Relaxed structures: amorphous Hf62Sc38 oxide

A learned potential made each cell by melting and quenching, and DFT then relaxed it at 0 K.

A cell of the glass, with its volume free (Hf23O67Sc14), relaxed in r2SCAN+rVV10:
104
Lattice="10.7102 0 0 0 10.7102 0 0 0 10.7102" pbc="T T T"
O 8.078 7.871 0.023
O 0.112 7.918 0.122
O 5.759 9.86 0.06
Hf 4.002 0.414 0.219
O 7.364 5.168 0.189
Sc 9.076 1.205 0.286
O 2.914 5.448 0.502
O 2.923 2.263 0.577
O 1.945 10.655 0.766
Hf 1.073 6.207 0.94
O 5.628 1.339 1.221
Sc 6.415 3.237 1.159
O 8.541 3.16 1.295
Hf 4.264 6.867 1.307
O 2.479 7.904 1.265
Sc 9.506 8.981 1.259
Hf 7.367 6.617 1.688
O 8.17 10.594 1.75
O 10.418 1.639 2.018
O 0.76 4.258 1.974
O 5.604 5.517 1.99
O 5.86 8.065 2.059
O 4.081 10.125 2.069
Hf 6.126 10.197 2.091
Hf 1.65 2.222 2.208
Hf 2.148 9.541 2.462
O 8.578 5.468 2.757
O 0.527 6.661 2.782
O 8.567 7.996 2.829
O 0.087 9.632 2.802
Hf 9.611 3.722 2.923
O 6.347 3.353 3.138
Sc 9.409 0.407 3.297
O 3.024 3.402 3.299
O 3.266 6.072 3.257
O 2.111 0.782 3.579
Sc 4.803 4.54 3.647
O 6.321 0.413 3.935
O 8.759 2.212 3.991
Hf 1.542 4.967 4.038
O 0.65 2.973 4.119
Hf 9.811 7.111 4.18
O 2.44 8.91 4.33
O 10.146 5.039 4.634
Sc 6.838 2.454 4.84
Sc 3.57 7.329 4.855
O 5.241 8.485 5.044
Sc 2.997 2.319 5.105
O 5.299 5.917 5.137
O 9.933 0.239 5.245
Sc 1.235 10.405 5.199
O 4.919 3.175 5.294
O 1.249 6.583 5.263
O 8.271 6.555 5.56
Sc 10.05 2.238 5.706
O 10.321 8.562 5.663
Hf 5.738 10.331 5.653
O 2.636 4.335 5.78
O 4.023 0.643 6.029
O 7.537 9.333 5.975
O 8.225 3.437 6.083
Hf 6.574 7.445 6.246
O 1.489 1.46 6.29
O 6.806 1.146 6.501
Hf 9.173 5.032 6.6
Sc 4.7 4.691 6.688
O 3.08 7.023 6.772
Hf 1.117 7.875 6.9
O 2.037 9.645 6.891
O 0.075 3.755 6.973
Hf 9.08 10.041 7.098
O 9.703 1.263 7.536
Sc 1.738 5.089 7.506
O 5.753 6.301 7.643
O 10.627 6.299 7.642
O 5.417 8.899 7.716
Hf 3.077 0.492 7.832
O 5.96 3.622 7.888
O 7.997 7.856 8.059
O 2.773 2.515 8.268
O 10.395 8.911 8.311
Hf 6.518 1.772 8.379
Hf 0.65 2.32 8.382
O 3.627 5.169 8.443
O 8.428 5.196 8.539
Sc 3.883 7.545 8.534
O 7.676 10.522 8.682
O 1.287 0.5 8.861
O 1.872 7.632 8.924
O 4.784 1.068 9.012
Hf 9.53 7.16 9.21
O 1.258 4.236 9.261
Sc 6.101 5.183 9.278
Hf 6.679 8.903 9.322
O 3.301 9.753 9.42
O 7.618 2.441 9.887
Hf 3.177 3.809 9.94
Hf 1.21 9.477 9.86
O 10.263 2.518 10.04
Hf 8.987 4.079 10.183
O 5.158 7.081 10.16
O 5.111 3.858 10.441
O 10.092 5.666 10.627
O 10.094 10.317 10.597

A cell of the glass, with its volume free (Hf23O67Sc14), relaxed in r2SCAN+rVV10:
104
Lattice="10.7434 0 0 0 10.7434 0 0 0 10.7434" pbc="T T T"
O 3.167 9.017 0.139
O 5.746 9.012 0.173
O 7.498 4.137 0.747
O 5.974 6.335 0.697
Sc 7.514 7.884 0.683
O 3.064 6.303 0.822
O 0.75 8.762 0.824
Hf 9.367 4.925 1.136
O 1.547 3.55 1.318
Hf 5.414 4.467 1.319
O 0.406 5.925 1.252
Sc 4.53 7.885 1.343
O 4.154 0.257 1.443
O 0.25 0.555 1.407
O 9.046 9.127 1.564
Sc 6.224 10.542 1.64
O 5.848 2.437 1.726
Sc 2.075 10.071 1.771
O 7.944 1.032 2.011
O 8.547 6.54 2.09
Sc 10.497 7.704 2.343
Hf 2.189 5.293 2.377
O 9.445 3.425 2.469
O 3.827 3.829 2.523
O 6.203 8.679 2.583
Hf 9.517 10.705 2.72
Sc 0.551 2.561 2.805
Hf 4.228 1.738 2.892
O 3.262 8.778 2.857
Sc 7.535 2.755 3.047
O 6.406 4.609 3.174
O 2.257 1.066 3.304
O 1.314 6.852 3.425
O 0.453 9.485 3.384
O 5.732 0.502 3.521
O 3.853 6.058 3.583
O 1.044 4.24 3.88
Sc 7.743 6.101 3.964
O 10.34 1.244 4.179
O 9.658 7.187 4.267
O 8.413 10.033 4.325
Hf 2.941 7.702 4.511
Sc 6.081 9.524 4.527
O 4.588 2.593 4.723
Hf 4.735 4.585 4.715
Hf 1.255 0.059 4.849
O 7.612 2.311 4.97
O 8.962 4.852 4.992
Hf 0.163 5.687 5.054
O 7.225 7.728 5.101
O 6.423 5.289 5.585
Hf 9.07 8.537 5.638
O 4.402 10.313 5.564
O 2.019 6.302 5.655
O 4.645 7.672 5.753
O 2.116 9.117 5.816
Hf 8.743 0.854 5.917
O 10.287 10.148 6.131
O 6.93 10.521 6.245
Sc 5.253 1.296 6.287
O 1.566 1.077 6.421
Hf 7.94 3.834 6.507
O 3.833 4.8 6.549
O 10.575 7.62 6.689
O 9.455 2.579 6.773
Hf 6.45 6.948 6.913
O 6.153 3.011 7.038
O 0.199 5.203 7.065
Hf 3.998 9.151 7.169
O 3.781 2.136 7.457
Hf 2.177 5.757 7.547
O 8.145 8.189 7.472
Sc 0.861 9.321 7.607
O 8.16 5.612 7.656
O 8.495 0.536 7.934
O 5.65 8.352 8.076
O 5.125 10.723 8.137
Hf 4.629 3.786 8.2
O 2.622 7.607 8.151
Hf 2.113 1.362 8.32
O 5.711 5.624 8.312
Hf 9.859 6.663 8.35
O 2.702 10.101 8.434
Hf 7.069 9.961 8.45
Sc 9.693 2.123 8.795
O 0.877 2.834 8.782
O 0.323 0.236 8.894
O 7.885 3.262 8.919
O 2.916 4.503 9.03
O 10.721 8.393 9.187
O 0.865 6.004 9.315
Hf 7.187 5.029 9.552
O 8.234 9.232 9.953
O 3.143 1.466 10.065
O 5.474 3.778 10.107
Hf 4.258 10.604 10.083
O 9.982 3.982 10.242
Hf 1.231 4.168 10.184
O 8.602 6.405 10.155
O 6.249 0.578 10.282
Sc 1.82 7.603 10.299
O 9.052 1.138 10.413
Hf 10.046 10.062 10.432
Sc 7.351 2.124 10.714

A cell of the glass, with its volume free (Hf23O67Sc14), relaxed in r2SCAN+rVV10:
104
Lattice="10.9086 0 0 0 10.9086 0 0 0 10.9086" pbc="T T T"
O 5.096 0.353 0.095
Sc 7.225 0.391 0.201
O 9.277 0.391 0.212
O 2.877 2.738 0.284
O 9.949 3.677 0.327
Hf 10.073 9.291 0.343
O 0.418 7.516 0.407
Sc 6.876 4.228 0.601
Hf 6.82 7.398 0.606
Sc 3.497 4.787 0.689
Hf 10.381 5.665 0.799
O 7.421 2.267 0.914
O 5.44 5.888 0.914
O 0.946 10.056 0.936
O 4.258 8.852 1.013
O 0.568 1.796 1.239
O 8.376 5.809 1.303
O 6.829 9.574 1.32
Hf 2.207 8.459 1.384
Sc 9.351 2.098 1.595
O 2.804 6.523 1.645
Hf 4.849 10.612 2.144
O 9.462 9.401 2.22
O 2.914 10.283 2.451
Hf 1.096 0.376 2.607
O 3.987 4.306 2.584
O 6.619 4.301 2.655
O 10.694 5.408 2.685
O 6.755 7.256 2.675
O 5.134 1.573 2.843
O 1.229 8.038 3.024
Sc 5.209 5.764 3.125
O 8.875 3.543 3.161
Hf 7.745 8.983 3.272
O 7.955 0.94 3.422
O 10.467 1.624 3.362
Hf 8.346 5.593 3.393
Sc 1.962 6.045 3.401
O 1.692 4.036 3.609
Hf 6.684 2.549 3.706
O 5.832 9.836 3.687
O 9.074 7.395 3.767
O 2.299 1.29 3.96
Sc 3.446 2.938 3.981
Hf 10.765 3.609 4.02
Sc 10.696 8.382 4.371
O 0.497 10.367 4.406
O 3.712 6.258 4.548
O 6.825 5.586 4.77
O 8.949 9.781 4.785
Hf 9.368 0.843 4.902
O 3.334 8.979 4.875
O 5.267 3.098 5.062
O 9.819 5.001 5.214
O 1.094 6.814 5.196
O 7.028 8.262 5.325
Hf 2.366 10.71 5.433
Hf 5.231 9.515 5.57
O 7.843 2.274 5.699
O 10.516 2.459 5.751
O 4.219 0.302 5.903
O 2.696 3.31 5.915
Hf 2.954 7.375 6.093
Hf 6.57 6.538 6.479
O 9.991 7.956 6.479
Hf 8.397 9.207 6.664
O 6.664 10.438 6.668
Hf 9.095 3.685 6.812
O 4.848 7.825 6.75
Sc 4.393 3.468 6.887
Hf 0.017 6.185 6.852
O 9.163 0.206 7.004
O 1.463 0.677 6.994
O 2.047 9.12 7.03
Sc 1.353 2.685 7.241
O 8.259 5.463 7.284
O 5.295 5.234 7.43
Hf 7.079 1.28 7.492
O 10.892 4.213 7.572
O 1.915 6.402 7.581
O 7.481 7.864 7.83
O 5.439 2.153 8.11
O 8.567 2.49 8.315
O 2.937 2.987 8.511
Hf 1.582 10.285 8.552
O 10.541 6.479 8.918
Sc 9.581 0.752 9.049
Sc 8.579 6.712 8.976
O 0.491 1.681 9.134
O 3.36 0.14 9.179
O 7.478 0.229 9.169
O 10.618 9.874 9.23
Sc 5.255 5.758 9.395
Sc 1.639 6.671 9.591
Hf 4.161 2.054 9.789
O 5.65 7.902 9.839
O 3.428 5.924 9.873
O 2.486 8.665 9.877
O 7.227 5.693 10.007
Hf 4.373 9.399 10.06
O 5.193 3.767 10.379
Hf 0.942 2.941 10.618
O 8.602 7.99 10.617
O 1.252 4.957 10.853

A cell of the glass, with its volume free (Hf23O67Sc14), relaxed in r2SCAN+rVV10:
104
Lattice="10.8153 0 0 0 10.8153 0 0 0 10.8153" pbc="T T T"
Sc 7.511 1.846 0.011
Hf 2.052 8.943 0.11
O 6.469 0.15 0.362
Hf 3.953 2.98 0.448
O 0.794 3.459 0.386
Hf 7.112 5.51 0.396
O 10.661 5.805 0.477
O 5.958 7.153 0.655
O 8.553 4.059 0.775
O 2.609 1.437 0.992
O 5.29 4.626 0.951
Sc 1.804 5.381 0.976
O 0.197 8.567 1.01
O 0.121 0.501 1.287
O 8.511 6.917 1.438
O 3.495 6.718 1.688
O 7.89 1.463 1.978
O 2.496 9.516 1.991
O 4.806 1.791 2.083
O 3.08 4.051 2.14
Sc 9.808 1.947 2.218
O 5.999 9.121 2.236
Sc 9.687 5.362 2.317
Hf 6.182 0.401 2.374
O 6.961 5.397 2.637
Sc 0.356 9.801 2.687
Hf 2.967 1.08 2.928
Hf 4.873 5.102 2.899
O 0.813 5.359 2.861
Hf 4.059 8.354 2.851
Sc 7.235 7.509 2.969
O 0.959 2.336 3.196
O 9.186 3.606 3.379
O 4.386 10.46 3.675
O 9.892 0.493 3.793
O 5.34 6.968 3.772
Hf 1.881 4.051 3.932
O 1.601 0.023 4.039
O 8.816 6.232 4.064
O 5.821 3.737 4.198
O 8.257 8.781 4.214
O 6.842 0.405 4.292
Hf 7.702 4.436 4.35
O 0.262 8.528 4.342
O 3.208 2.422 4.355
O 3.091 7.943 4.541
O 3.583 5.077 4.584
Hf 0.42 1.489 5.088
Hf 8.499 10.574 5.176
Hf 9.665 7.585 5.362
Sc 1.974 9.384 5.434
O 0.557 3.524 5.462
Hf 5.298 10.531 5.604
Sc 4.48 3.264 5.759
Hf 4.188 6.68 5.961
O 9.41 1.451 6.158
O 8.392 4.64 6.201
O 5.438 1.589 6.348
O 5.857 5.666 6.343
O 5.013 8.547 6.283
O 3.427 10.519 6.358
O 0.928 0.128 6.527
O 0.036 6.462 6.547
O 9.543 9.269 6.519
O 7.109 10.272 6.658
O 2.696 2.598 6.824
Sc 10.403 4.553 6.858
O 2.637 5.557 6.874
O 8.079 7.247 7.185
O 1.912 8.563 7.319
Hf 7.293 5.533 7.748
Sc 2.47 0.955 7.797
O 4.823 3.67 7.799
Sc 0.233 9.712 8.036
Sc 4.185 9.092 8.113
Hf 7.935 9.063 8.088
Hf 9.322 1.636 8.209
Hf 1.565 6.758 8.152
O 9.11 3.72 8.306
Sc 2.821 3.953 8.28
O 3.839 7.047 8.328
Hf 5.434 1.858 8.427
O 0.527 1.764 8.524
O 4.318 0.256 8.623
O 0.718 4.851 8.63
O 7.376 1.549 8.728
O 9.343 10.5 8.696
O 6.066 8.908 8.758
O 10.722 7.923 8.944
O 6.051 5.634 9.394
O 2.924 2.295 9.514
O 1.573 10.378 9.598
O 8.619 5.88 9.669
Hf 10.009 4.21 10.091
O 8.14 8.687 10.15
O 2.064 7.017 10.241
O 5.686 2.594 10.33
O 3.221 4.758 10.271
Hf 4.32 6.523 10.3
O 9.585 2.064 10.365
O 4.039 8.711 10.46
Hf 0.991 1.527 10.551
Hf 9.686 7.545 10.644
Sc 6.191 9.064 10.761
